Relaxed point defects in As2O3 (P21)

Each is one defect in a periodic cell, named by the atoms that it adds and removes. Nearby atoms may have rearranged, and its site needn't be the most stable one. Unless it was free, the lattice is the bulk crystal's, which may come from another functional.

Hf in place of one As atom (As31HfO48, charge +1), relaxed in r2SCAN+rVV10:
80
Lattice="-6.1242 0 -8.7242 8.2115 -9.0102 0.1352 -8.2115 -9.0102 -0.1352" pbc="T T T"
O -9.558 -9.317 -8.517
O -9.832 -4.792 -8.469
As -9.079 -11.048 -8.422
O -6.238 -16.044 -8.257
O -1.664 -9.37 -8.304
As -9.225 -6.474 -8.35
O -5.992 -11.65 -8.177
As -1.086 -6.548 -8.223
O -1.559 -4.823 -8.246
As -1.317 -11.123 -8.07
O -6.448 -7.349 -8.119
O -12.164 -8.869 -7.857
O -4.056 -3.887 -7.866
O 1.469 -9.945 -7.768
O -6.787 -3.49 -7.786
O -4.151 -13.576 -7.719
As -5.925 -13.369 -7.707
O -4.135 -8.74 -7.651
As -5.92 -8.982 -7.635
As -5.596 -4.794 -7.596
Hf 2.448 -8.475 -6.994
As -3.461 -11.392 -5.466
As -3.539 -6.904 -5.494
As -3.348 -2.49 -5.472
O -4.932 -16.565 -5.394
O 0.857 -8.101 -5.381
As -3.181 -15.926 -5.34
O -5.14 -11.969 -5.255
O -5.169 -7.609 -5.261
O -5.012 -3.177 -5.345
As 0.07 -9.803 -5.081
O -2.509 -8.289 -5.006
As -0.005 -5.001 -4.978
O -2.571 -12.854 -4.928
O -2.439 -3.918 -4.919
As 0.108 -14.092 -4.844
As -8.174 -9.602 -4.804
O -10.677 -8.387 -4.842
O -7.698 -12.363 -4.689
O 0.569 -12.38 -4.606
O -7.711 -7.88 -4.625
O 1.689 -10.157 -4.35
O 1.53 -5.729 -4.29
O -6.649 -5.611 -4.064
O -6.661 -10.127 -3.962
As 1.911 -7.406 -3.991
O -3.36 -10.558 -3.859
O -3.582 -6.117 -3.854
O -3.57 -15.091 -3.814
As -6.213 -11.844 -3.803
As 2.107 -11.843 -3.816
As -6.204 -7.336 -3.798
O -3.506 -1.694 -3.833
O -0.754 -9.508 -3.52
O -0.952 -5.412 -3.491
O -1.012 -14.247 -3.405
As -2.518 -9.061 -3.37
As -2.686 -13.608 -3.283
O -9.179 -9.783 -3.292
As -2.613 -4.733 -3.277
As 5.531 -9.292 -2.98
O -2.183 -15.547 -1.164
As -0.394 -15.494 -1.233
O -1.917 -11.13 -1.179
As -0.126 -11.144 -1.183
As -0.301 -6.794 -1.131
O -2.055 -6.367 -1.102
O -2.213 -2.242 -0.847
O -0.126 -13.796 -0.735
O 0.115 -9.46 -0.664
O -4.415 -11.537 -0.617
As -4.993 -8.83 -0.582
O 0.452 -5.253 -0.638
As 2.999 -13.377 -0.486
O -4.558 -7.091 -0.5
As 3.18 -4.205 -0.527
As 2.999 -8.777 -0.428
As -0.492 -2.262 -0.369
O 3.369 -11.622 -0.328
O 3.533 -7.06 -0.337

Hf in place of one As atom (As31HfO48, charge -1), loosely relaxed in r2SCAN+rVV10:
80
Lattice="-6.1242 0 -8.7242 8.2115 -9.0102 0.1352 -8.2115 -9.0102 -0.1352" pbc="T T T"
O -9.656 -13.575 -8.687
O -11.323 -6.919 -8.357
O -6.57 -16.894 -8.301
O -1.608 -9.115 -8.331
O -9.831 -9.031 -8.269
As -1.089 -6.287 -8.257
As -9.318 -10.765 -8.205
O -6.76 -7.97 -8.23
O -9.578 -4.504 -8.168
O -6.624 -12.262 -8.123
As -1.135 -10.827 -8.081
O -6.8 -3.371 -8.128
O -4.116 -8.468 -7.834
As -8.702 -6.043 -7.788
As -5.692 -9.281 -7.666
O -12.392 -9.068 -7.712
As -5.767 -13.746 -7.619
O -4.066 -13.184 -7.649
As 2.265 -9.449 -7.578
As -6.361 -5.023 -7.543
O -3.806 -3.875 -7.381
Hf -3.369 -16.405 -6.213
As -3.452 -2.681 -5.856
O -5.205 -16.44 -5.557
As -3.476 -6.866 -5.437
O -5.169 -3.028 -5.412
As -3.555 -11.138 -5.335
O -10.667 -8.714 -5.272
O -5.171 -7.455 -5.319
O -2.846 -14.862 -5.171
O -5.026 -12.126 -5.06
O -2.552 -4.041 -5.075
As -8.115 -9.562 -4.993
O -2.33 -12.353 -4.916
O -2.545 -8.304 -4.882
As 0.091 -5.046 -4.874
O -7.668 -12.333 -4.796
As 0.172 -9.597 -4.767
As 0.214 -13.851 -4.655
O -7.706 -7.819 -4.706
O 0.519 -7.838 -4.587
O 0.678 -12.2 -4.229
O -6.583 -10.081 -4.166
O 1.582 -5.569 -4.007
O 1.738 -9.964 -3.916
As 2.096 -7.288 -3.904
O -6.643 -5.587 -3.869
O -3.493 -1.812 -3.89
As -2.748 -13.745 -3.825
As -6.269 -11.8 -3.782
As -6.212 -7.328 -3.831
O -3.557 -6.103 -3.782
As 2.333 -11.651 -3.668
O -3.619 -10.402 -3.673
O -9.129 -9.888 -3.54
As -2.673 -0.352 -3.455
O -1.036 -14.055 -3.376
O -0.974 -5.244 -3.413
As -2.659 -4.603 -3.372
O -0.939 -9.745 -3.344
As -2.583 -9.023 -3.209
As -0.39 -15.99 -1.155
O -2.086 -15.476 -1.101
As -0.591 -7.077 -1.111
As -0.569 -2.669 -1.058
As -0.437 -11.475 -1.043
O -2.142 -1.837 -0.953
O -2.009 -10.636 -0.837
O -2.251 -6.487 -0.827
As 3.096 -8.558 -0.559
O 0.442 -1.259 -0.564
O 0.413 -14.518 -0.533
O -4.557 -11.262 -0.532
O 0.611 -10.119 -0.539
As -5.181 -8.492 -0.426
O 3.581 -6.842 -0.445
O 0.295 -5.675 -0.432
As 3.262 -13.261 -0.282
As 3.003 -3.942 -0.257
O 3.551 -11.475 -0.228

Hf in place of one As atom (As31HfO48, charge -3), loosely relaxed in r2SCAN+rVV10:
80
Lattice="-6.1242 0 -8.7242 8.2115 -9.0102 0.1352 -8.2115 -9.0102 -0.1352" pbc="T T T"
O -9.477 -13.465 -8.454
O -6.81 -7.816 -8.465
As -0.985 -10.683 -8.3
O -6.625 -16.925 -8.248
O -6.586 -12.28 -8.212
As -9.362 -11.089 -8.203
O -9.7 -9.247 -8.214
O -6.476 -3.239 -8.242
O -1.692 -9.033 -8.143
As -1.063 -6.122 -8.087
O -9.77 -4.592 -8.053
As -5.88 -9.168 -7.814
O -4.245 -8.451 -7.832
O -12.199 -8.383 -7.777
O -4.053 -4.272 -7.664
As -5.816 -13.783 -7.646
O -4.117 -13.242 -7.615
As -9.467 -6.347 -7.574
As -5.77 -4.752 -7.577
As 2.591 -9.263 -7.529
Hf -3.346 -16.394 -5.762
As -3.506 -11.291 -5.48
O -5.151 -11.999 -5.378
O 2.874 -7.547 -5.42
As -3.492 -6.83 -5.272
O -5.199 -7.425 -5.233
O -5.079 -3.018 -5.232
As -3.282 -2.634 -5.2
O -10.686 -8.792 -5.058
As -8.338 -9.494 -4.98
O -2.508 -12.644 -4.929
O -7.751 -12.24 -4.915
As 0.068 -9.528 -4.874
O -2.632 -8.374 -4.904
As -0.038 -4.949 -4.925
As 0.002 -13.977 -4.787
O -7.832 -7.762 -4.765
O 0.57 -12.286 -4.699
O -2.581 -4.128 -4.701
O 0.377 -7.799 -4.553
O -3.245 -15.073 -4.322
O -6.658 -9.982 -4.348
O 1.58 -5.492 -4.276
As -6.29 -11.685 -4.012
O 1.569 -10.035 -4.004
O -6.742 -5.553 -4.047
As 1.984 -7.203 -3.935
O -3.679 -10.543 -3.818
As -6.349 -7.298 -3.846
As 2.015 -11.766 -3.731
O -3.496 -6.311 -3.552
O -1.037 -9.856 -3.463
O -3.452 -1.903 -3.53
As -2.779 -13.657 -3.42
O -9.049 -9.843 -3.369
O -1.013 -13.994 -3.29
As -2.684 -9.163 -3.267
O -0.755 -5.243 -3.319
As -2.47 -5.025 -2.758
As 5.635 -9.511 -2.717
O -1.94 -6.339 -1.464
As -0.307 -6.933 -1.289
As -0.447 -16.04 -1.119
As -0.484 -11.531 -1.133
O 5.962 -10.511 -1.107
As 0.39 -2.685 -1.09
O -2.097 -15.457 -1.02
O -2.174 -10.958 -0.972
O 0.432 -10.07 -0.658
O -7.388 -10.005 -0.663
As 2.644 -3.851 -0.638
O 0.481 -14.616 -0.52
As -4.84 -8.561 -0.538
As 3.102 -8.412 -0.456
O 0.484 -5.521 -0.496
O -4.32 -6.905 -0.36
As 3.223 -13.157 -0.263
O -4.792 -11.275 -0.349
O 3.549 -6.715 -0.252
O 3.553 -11.4 -0.152

Hf in place of one As atom (As31HfO48, charge -2, atomic moments summing to 0.6 μB), loosely relaxed in r2SCAN+rVV10:
80
Lattice="-6.1242 0 -8.7242 8.2115 -9.0102 0.1352 -8.2115 -9.0102 -0.1352" pbc="T T T"
O -9.753 -13.613 -8.477
O -6.6 -7.785 -8.454
O -1.499 -9.058 -8.359
O -9.645 -9.094 -8.309
O -6.791 -16.83 -8.207
O -6.636 -12.318 -8.23
As -9.273 -10.822 -8.215
As -1.117 -6.337 -8.185
O -6.691 -3.38 -8.195
O -1.54 -13.468 -7.956
As -1.025 -10.769 -8.037
As -5.765 -9.189 -7.79
O -4.065 -8.611 -7.819
O -12.037 -8.083 -7.844
As -5.815 -13.793 -7.656
As -5.738 -4.817 -7.707
O -4.079 -4.095 -7.741
O -4.125 -13.24 -7.623
As -9.416 -6.222 -7.639
As 2.035 -9.393 -7.448
Hf -3.41 -16.309 -5.902
O 2.854 -7.481 -5.457
As -3.522 -11.274 -5.414
O -5.129 -12.067 -5.266
O -5.14 -7.427 -5.271
As -3.417 -6.889 -5.276
O -5.094 -2.993 -5.311
As -3.293 -2.68 -5.299
O -10.743 -8.743 -5.108
As -8.113 -9.55 -4.984
As -0.042 -4.918 -4.982
O -2.452 -12.607 -4.945
O -7.746 -12.22 -4.859
O -2.615 -8.441 -4.865
As 0.034 -13.964 -4.827
As 0.004 -9.522 -4.839
O 0.563 -12.266 -4.713
O -7.721 -7.807 -4.746
O -2.627 -4.151 -4.713
O 0.362 -7.782 -4.616
O -3.242 -15.033 -4.393
O 1.563 -5.467 -4.332
O -6.577 -10.048 -4.18
O 1.563 -10.012 -4.054
O -6.693 -5.527 -4.103
As 1.957 -7.18 -3.977
As -6.27 -11.797 -3.899
As -6.254 -7.246 -3.855
As 2.026 -11.736 -3.785
O -3.645 -10.583 -3.733
O -3.447 -1.825 -3.652
O -3.468 -6.365 -3.56
As -2.736 -13.648 -3.47
O -9.082 -9.844 -3.472
O -0.761 -5.302 -3.406
O -0.982 -14.028 -3.33
O -1.002 -9.798 -3.337
As -2.683 -9.172 -3.182
As 5.611 -9.333 -3.14
As -2.44 -5.106 -2.762
O -1.816 -6.405 -1.499
As -0.175 -6.968 -1.345
As -0.464 -16.046 -1.086
As -0.439 -11.523 -1.137
As -0.463 -2.541 -1.073
O -2.112 -15.337 -1.04
O -2.095 -10.865 -0.989
O -2.145 -1.94 -0.982
O 0.522 -10.11 -0.617
O 0.599 -5.5 -0.63
O 0.474 -14.621 -0.539
As 3.136 -8.603 -0.547
As -4.899 -8.321 -0.538
O -4.182 -6.715 -0.495
As 3.104 -4.018 -0.475
O 0.403 -1.093 -0.465
O -4.633 -11.316 -0.385
O 3.56 -6.859 -0.406
As 3.203 -13.086 -0.276
O 3.541 -11.322 -0.093

Hf in place of one As atom (As31HfO48, atomic moments summing to 0.6 μB), loosely relaxed in r2SCAN+rVV10:
80
Lattice="-6.1242 0 -8.7242 8.2115 -9.0102 0.1352 -8.2115 -9.0102 -0.1352" pbc="T T T"
O -2.687 -11.687 -8.593
O -9.699 -13.75 -8.51
O -6.589 -16.839 -8.338
As -9.261 -11.015 -8.251
O -9.78 -9.299 -8.257
O -6.631 -7.865 -8.277
O -11.019 -7.035 -8.338
O -6.264 -12.218 -8.182
O -1.569 -9.306 -8.242
As -1.018 -6.458 -8.222
O -6.631 -3.411 -8.163
As -1.119 -11.018 -7.948
O -9.588 -4.697 -7.94
O -4.058 -8.574 -7.8
O -4.015 -4.108 -7.843
As -5.694 -9.273 -7.723
O -12.43 -8.952 -7.689
As -8.53 -6.15 -7.748
As -5.663 -4.836 -7.66
As -5.873 -13.863 -7.645
As 2.238 -9.376 -7.577
O -4.057 -13.815 -7.371
Hf -3.511 -16.085 -6.251
O -5.373 -16.311 -5.679
As -3.422 -2.387 -5.517
O -10.791 -8.49 -5.398
As -3.45 -6.832 -5.391
O -5.14 -2.881 -5.422
As -3.608 -11.118 -5.299
O -5.141 -7.422 -5.335
As -8.106 -9.485 -5.087
O -5.097 -12.089 -5.045
O -2.394 -12.345 -4.883
O -2.619 -3.853 -4.881
O -3.03 -14.857 -4.829
As 0.092 -13.899 -4.761
O -7.756 -12.259 -4.774
As 0.02 -9.486 -4.811
O -2.561 -8.265 -4.802
O -7.692 -7.752 -4.828
As -0.018 -4.967 -4.832
O 0.595 -12.2 -4.58
O 0.405 -7.749 -4.56
O -6.639 -10.014 -4.184
O 1.586 -9.945 -4.01
As 2.02 -7.211 -3.963
O -6.667 -5.51 -4.031
O 1.496 -5.497 -4.007
As -6.232 -7.249 -3.894
O -3.552 -1.531 -3.912
As -6.338 -11.736 -3.778
As 2.096 -11.648 -3.77
O -9.204 -9.693 -3.658
O -3.603 -6.053 -3.75
As -2.749 -13.62 -3.634
O -3.694 -10.376 -3.641
As 5.551 -9.026 -3.434
O -1.01 -13.971 -3.333
O -1.001 -9.739 -3.335
O -1.032 -5.178 -3.331
As -2.726 -4.588 -3.226
As -2.64 -9.029 -3.144
As -0.388 -16.005 -1.219
O -2.075 -15.461 -1.125
As -0.295 -11.484 -1.129
As -0.454 -6.978 -1.148
As -0.551 -2.644 -1.069
O -1.964 -10.858 -0.898
O -2.246 -2.111 -0.906
O -2.097 -6.323 -0.82
O 0.441 -14.546 -0.582
O -4.519 -11.49 -0.582
O 0.594 -10.015 -0.645
O 0.555 -5.622 -0.573
As 3.17 -4.191 -0.572
O 0.346 -1.158 -0.585
As 3.164 -8.732 -0.505
As -5.086 -8.618 -0.363
O 3.661 -7.015 -0.412
As 3.27 -13.483 -0.062

Hf in place of one As atom (As31HfO48, charge +1), loosely relaxed in HSE06:
80
Lattice="-6.1242 0 -8.7242 8.2115 -9.0102 0.1352 -8.2115 -9.0102 -0.1352" pbc="T T T"
O -9.742 -13.8 -8.571
O -2.723 -11.673 -8.548
O -6.507 -16.698 -8.381
O -6.63 -7.687 -8.267
As -1.06 -6.509 -8.308
O -5.855 -12.082 -8.164
As -9.197 -11.22 -8.202
O -1.663 -9.293 -8.154
O -6.614 -3.294 -8.166
O -9.623 -9.462 -8.141
O -10.482 -7.094 -8.147
O -9.637 -4.712 -7.985
As -1.153 -10.97 -7.89
O -12.305 -8.68 -7.875
As -8.814 -6.285 -7.893
O -4.024 -4.118 -7.883
O -4.118 -8.509 -7.803
As -5.869 -13.78 -7.672
As 2.339 -9.212 -7.652
As -5.768 -9.141 -7.717
As -5.672 -4.731 -7.707
O -4.061 -14.028 -7.446
Hf -3.566 -16.042 -6.197
O -5.406 -16.253 -5.648
O -5.124 -2.862 -5.46
As -3.397 -2.452 -5.527
O -10.955 -8.522 -5.368
As -3.44 -6.886 -5.354
O -5.134 -7.429 -5.314
As -3.675 -11.107 -5.246
O -5.122 -12.115 -4.964
As -8.136 -9.494 -5.046
O -2.444 -12.34 -4.924
O -7.664 -7.778 -4.852
O -2.698 -3.976 -4.925
O -2.984 -14.859 -4.819
As 0.146 -13.928 -4.773
O -7.777 -12.32 -4.798
As 0.064 -9.562 -4.805
O -2.585 -8.342 -4.787
As -0.058 -5.021 -4.791
O 0.646 -12.238 -4.605
O 0.403 -7.822 -4.559
O -6.704 -10.065 -4.14
O 1.607 -9.995 -3.974
O -6.656 -5.548 -3.999
As -6.232 -7.285 -3.892
As 1.977 -7.249 -3.933
O 1.42 -5.556 -3.927
O -3.464 -1.664 -3.904
As -6.409 -11.787 -3.758
As 2.135 -11.691 -3.797
O -3.572 -6.14 -3.707
As -2.711 -13.586 -3.644
O -3.679 -10.414 -3.58
O -9.24 -9.583 -3.628
O -0.981 -13.935 -3.378
O -0.991 -9.815 -3.367
As 5.473 -9.079 -3.417
O -1.074 -5.14 -3.294
As -2.778 -4.618 -3.243
As -2.596 -9.078 -3.144
As -0.405 -15.888 -1.287
O -2.128 -15.515 -1.201
As -0.472 -6.898 -1.167
As -0.172 -11.438 -1.1
As -0.592 -2.525 -1.061
O -2.176 -6.324 -0.869
O -1.914 -11.148 -0.835
O -2.279 -2.009 -0.83
O 0.433 -9.833 -0.653
O 0.275 -14.368 -0.646
O 0.429 -5.471 -0.635
As 3.162 -4.19 -0.617
O 0.337 -1.043 -0.623
O -4.484 -11.516 -0.542
As 3.103 -8.763 -0.479
O 3.631 -7.061 -0.496
As -4.767 -8.662 -0.323
As 3.227 -13.413 -0.091

Hf in place of one As atom (As31HfO48, atomic moments summing to 0.6 μB), relaxed in HSE06:
80
Lattice="-6.1242 0 -8.7242 8.2115 -9.0102 0.1352 -8.2115 -9.0102 -0.1352" pbc="T T T"
O -9.645 -13.818 -8.617
O -2.75 -11.684 -8.621
O -6.212 -16.508 -8.274
As -9.247 -11.064 -8.278
O -9.775 -9.351 -8.28
O -11.078 -7.111 -8.314
As -1.006 -6.53 -8.31
O -1.608 -9.336 -8.226
O -6.54 -7.589 -8.228
O -6.482 -3.167 -8.172
O -6.067 -11.953 -8.053
As -1.182 -11.054 -7.959
O -9.668 -4.685 -7.978
O -3.941 -4.155 -7.858
O -4.045 -8.517 -7.775
As -8.557 -6.085 -7.778
O -12.436 -9.1 -7.655
As -5.732 -9.068 -7.679
As -5.656 -4.68 -7.706
As -5.911 -13.648 -7.572
As 2.191 -9.174 -7.583
O -4.118 -13.811 -7.404
Hf -3.536 -16.187 -6.23
O -5.37 -16.257 -5.573
O -5.093 -2.797 -5.507
As -3.337 -2.502 -5.538
O -10.915 -8.625 -5.354
O -5.115 -7.455 -5.361
As -3.403 -6.949 -5.389
As -3.686 -11.183 -5.255
As -8.134 -9.486 -5.057
O -2.807 -14.936 -4.962
O -2.442 -12.389 -4.911
O -5.139 -12.186 -4.941
O -7.639 -7.783 -4.853
O -2.756 -4.069 -4.926
As 0.164 -13.944 -4.763
O -7.807 -12.321 -4.774
As 0.057 -9.563 -4.809
O -2.584 -8.421 -4.827
As -0.079 -5.024 -4.771
O 0.683 -12.256 -4.623
O 0.402 -7.822 -4.559
O -6.674 -10.081 -4.201
O 1.615 -9.994 -3.992
O -6.605 -5.562 -4.025
As -6.186 -7.3 -3.913
As 1.967 -7.244 -3.898
O 1.404 -5.549 -3.912
O -3.379 -1.756 -3.887
As 2.174 -11.681 -3.834
As -2.692 -13.72 -3.719
As -6.421 -11.792 -3.749
O -3.539 -6.246 -3.719
O -3.684 -10.464 -3.598
O -9.19 -9.588 -3.602
O -0.952 -13.945 -3.356
O -0.981 -9.832 -3.362
As 5.501 -9.155 -3.396
O -1.089 -5.14 -3.271
As -2.609 -9.124 -3.151
As -2.822 -4.695 -3.233
As -0.278 -15.783 -1.199
O -2.042 -15.68 -1.179
As -0.45 -6.827 -1.158
As -0.579 -2.466 -1.086
As -0.201 -11.36 -1.039
O -1.939 -10.966 -0.898
O -2.324 -2.18 -0.91
O -2.119 -6.271 -0.84
O 0.135 -14.175 -0.573
O -4.479 -11.543 -0.624
O 0.442 -9.766 -0.615
O 0.465 -5.393 -0.641
As 3.205 -4.23 -0.613
O 0.092 -0.865 -0.634
As 3.132 -8.771 -0.486
O 3.683 -7.071 -0.497
As -5.117 -8.691 -0.329
As 3.188 -13.47 -0.072

Hf in place of one As atom (As31HfO48, charge -1), loosely relaxed in HSE06:
80
Lattice="-6.1242 0 -8.7242 8.2115 -9.0102 0.1352 -8.2115 -9.0102 -0.1352" pbc="T T T"
O -9.662 -13.59 -8.678
O -6.53 -16.846 -8.318
O -1.615 -9.125 -8.331
O -9.844 -9.048 -8.251
O -11.314 -6.931 -8.324
As -1.09 -6.296 -8.277
As -9.32 -10.769 -8.206
O -6.732 -7.916 -8.228
O -9.589 -4.487 -8.181
O -6.598 -12.227 -8.132
As -1.162 -10.836 -8.091
O -6.797 -3.34 -8.13
O -4.1 -8.449 -7.842
As -8.702 -6.012 -7.798
O -4.071 -13.182 -7.66
As -5.68 -9.238 -7.677
O -12.409 -9.059 -7.708
As -5.77 -13.714 -7.632
As 2.251 -9.401 -7.59
As -6.38 -4.989 -7.559
O -3.794 -3.88 -7.374
Hf -3.375 -16.414 -6.195
As -3.446 -2.698 -5.849
O -5.204 -16.435 -5.535
As -3.474 -6.883 -5.423
O -5.16 -3.02 -5.418
As -3.557 -11.165 -5.324
O -10.685 -8.721 -5.259
O -5.165 -7.454 -5.302
O -2.829 -14.887 -5.163
O -2.569 -4.067 -5.077
O -5.031 -12.136 -5.044
As -8.109 -9.575 -4.978
O -2.341 -12.38 -4.911
O -2.562 -8.323 -4.88
As 0.092 -5.058 -4.866
O -7.664 -12.355 -4.791
As 0.175 -9.609 -4.771
As 0.234 -13.871 -4.656
O -7.69 -7.846 -4.695
O 0.523 -7.859 -4.598
O 0.698 -12.226 -4.241
O -6.593 -10.108 -4.157
O 1.568 -5.593 -4
O 1.731 -9.984 -3.927
As 2.079 -7.303 -3.9
O -6.64 -5.613 -3.869
O -3.474 -1.844 -3.902
As -2.729 -13.769 -3.83
As -6.276 -11.818 -3.781
As -6.208 -7.345 -3.828
O -3.537 -6.125 -3.778
As 2.335 -11.66 -3.686
O -3.606 -10.42 -3.68
O -9.135 -9.887 -3.547
As -2.676 -0.384 -3.461
O -1.02 -14.068 -3.396
O -0.937 -9.746 -3.361
O -0.978 -5.24 -3.421
As -2.661 -4.62 -3.381
As -2.581 -9.043 -3.221
As -0.383 -15.948 -1.162
O -2.08 -15.478 -1.104
As -0.592 -7.038 -1.101
As -0.44 -11.438 -1.039
As -0.577 -2.633 -1.047
O -2.168 -1.847 -0.945
O -2.016 -10.624 -0.828
O -2.245 -6.459 -0.82
As 3.106 -8.557 -0.557
O 0.412 -1.217 -0.562
O 0.392 -14.477 -0.536
O -4.552 -11.278 -0.52
O 0.592 -10.076 -0.539
O 3.596 -6.851 -0.466
As -5.179 -8.493 -0.398
O 0.282 -5.634 -0.44
As 3.256 -13.25 -0.281
O 3.536 -11.472 -0.243
As 3.013 -3.95 -0.243

Hf in place of one As atom (As31HfO48, charge -2, atomic moments summing to 0.6 μB), loosely relaxed in HSE06:
80
Lattice="-6.1242 0 -8.7242 8.2115 -9.0102 0.1352 -8.2115 -9.0102 -0.1352" pbc="T T T"
O -9.772 -13.627 -8.473
O -6.578 -7.739 -8.473
O -9.658 -9.11 -8.299
O -1.512 -9.067 -8.348
O -6.775 -16.792 -8.213
O -6.613 -12.279 -8.246
As -9.276 -10.828 -8.221
As -1.124 -6.34 -8.194
O -6.671 -3.339 -8.2
O -1.551 -13.481 -7.952
As -1.048 -10.775 -8.045
O -12.03 -8.094 -7.853
As -5.767 -9.144 -7.808
O -4.068 -8.594 -7.838
O -4.081 -4.081 -7.758
As -5.82 -13.757 -7.672
As -9.418 -6.23 -7.654
As -5.737 -4.777 -7.719
O -4.129 -13.232 -7.638
As 2 -9.357 -7.45
Hf -3.393 -16.331 -5.904
As -3.531 -11.297 -5.402
O 2.878 -7.486 -5.443
O -5.135 -7.414 -5.257
As -3.412 -6.907 -5.263
O -5.098 -2.99 -5.296
As -3.3 -2.703 -5.29
O -5.137 -12.068 -5.248
O -10.748 -8.77 -5.119
As -8.1 -9.559 -4.971
As -0.032 -4.925 -4.971
O -2.471 -12.631 -4.943
O -2.634 -8.465 -4.863
As 0.042 -13.975 -4.813
O -7.743 -12.234 -4.838
As 0.008 -9.536 -4.819
O 0.57 -12.286 -4.695
O -7.704 -7.826 -4.739
O -2.647 -4.17 -4.713
O 0.384 -7.807 -4.623
O -3.218 -15.061 -4.397
O 1.558 -5.487 -4.323
O -6.58 -10.066 -4.163
O -6.699 -5.543 -4.091
O 1.556 -10.033 -4.043
As 1.963 -7.191 -3.983
As -6.275 -11.807 -3.889
As -6.251 -7.252 -3.855
As 2.026 -11.748 -3.779
O -3.625 -10.608 -3.733
O -3.427 -1.846 -3.658
O -3.448 -6.383 -3.556
As -2.733 -13.677 -3.483
O -9.083 -9.834 -3.479
O -0.766 -5.301 -3.412
O -0.983 -14.033 -3.336
O -1.006 -9.776 -3.333
As -2.6 -0.341 -3.295
As -2.693 -9.188 -3.193
As -2.435 -5.118 -2.775
O -1.804 -6.4 -1.527
As -0.162 -6.924 -1.349
As -0.465 -16.011 -1.082
As -0.44 -11.482 -1.139
As -0.475 -2.502 -1.067
O -2.115 -15.335 -1.034
O -2.096 -10.852 -0.979
O -2.158 -1.931 -0.97
O 0.511 -10.075 -0.618
O 0.582 -5.454 -0.635
O 0.453 -14.586 -0.543
As 3.144 -8.605 -0.545
As -4.888 -8.333 -0.537
O -4.173 -6.736 -0.495
As 3.107 -4.018 -0.478
O 0.366 -1.056 -0.458
O -4.624 -11.326 -0.393
O 3.568 -6.869 -0.416
As 3.207 -13.09 -0.267
O 3.536 -11.332 -0.092

Hf in place of one As atom (As31HfO48, charge -3), loosely relaxed in HSE06:
80
Lattice="-6.1242 0 -8.7242 8.2115 -9.0102 0.1352 -8.2115 -9.0102 -0.1352" pbc="T T T"
O -9.48 -13.471 -8.489
O -6.779 -7.739 -8.474
O -6.579 -16.888 -8.262
As -1.012 -10.699 -8.323
O -6.554 -12.215 -8.211
As -9.352 -11.091 -8.197
O -9.681 -9.264 -8.187
O -1.716 -9.056 -8.162
O -6.452 -3.179 -8.225
As -1.074 -6.12 -8.118
O -1.582 -13.614 -7.903
O -4.243 -8.432 -7.863
As -5.885 -9.108 -7.833
O -12.173 -8.403 -7.775
O -4.06 -4.243 -7.662
As -5.829 -13.729 -7.65
O -4.128 -13.24 -7.622
As -9.479 -6.35 -7.569
As -5.773 -4.695 -7.58
As 2.599 -9.237 -7.543
Hf -3.33 -16.417 -5.753
As -3.511 -11.318 -5.467
O -5.157 -12 -5.363
O 2.894 -7.567 -5.402
As -3.489 -6.849 -5.273
O -5.199 -7.406 -5.226
O -5.081 -3.024 -5.215
As -3.29 -2.651 -5.199
As -8.328 -9.512 -4.953
O -10.677 -8.81 -5.045
O -2.533 -12.675 -4.918
O -7.74 -12.268 -4.92
As 0.07 -9.558 -4.871
O -2.661 -8.4 -4.906
As -0.029 -4.969 -4.934
As 0.009 -14.003 -4.763
O 0.578 -12.322 -4.684
O -7.811 -7.793 -4.743
O -2.601 -4.145 -4.71
O 0.391 -7.835 -4.573
O -3.232 -15.1 -4.315
O -6.67 -10.016 -4.312
O 1.569 -5.527 -4.283
As -6.299 -11.716 -4.007
O 1.557 -10.068 -4.001
O -6.752 -5.58 -4.014
As 1.977 -7.231 -3.941
O -3.665 -10.567 -3.819
As -6.337 -7.313 -3.839
As 2.012 -11.787 -3.726
O -3.465 -6.332 -3.564
O -1.043 -9.852 -3.473
O -3.439 -1.919 -3.541
As -2.781 -13.684 -3.42
O -9.059 -9.841 -3.359
O -1.02 -13.999 -3.291
As -2.691 -9.179 -3.278
O -0.765 -5.235 -3.345
As -2.472 -5.027 -2.785
As 5.629 -9.53 -2.721
O -1.931 -6.297 -1.474
As -0.298 -6.857 -1.292
As -0.441 -15.999 -1.119
As -0.485 -11.486 -1.128
O 5.939 -10.516 -1.115
As 0.404 -2.648 -1.08
O -2.1 -15.478 -1.023
O -2.177 -10.956 -0.961
O -7.385 -9.975 -0.671
O 0.394 -10.009 -0.668
As 2.645 -3.827 -0.623
O 0.428 -14.552 -0.52
As -4.818 -8.58 -0.506
As 3.102 -8.413 -0.471
O 0.461 -5.436 -0.501
As 3.214 -13.178 -0.253
O -4.784 -11.265 -0.325
O -4.308 -6.928 -0.347
O 3.56 -6.726 -0.287
O 3.546 -11.427 -0.178
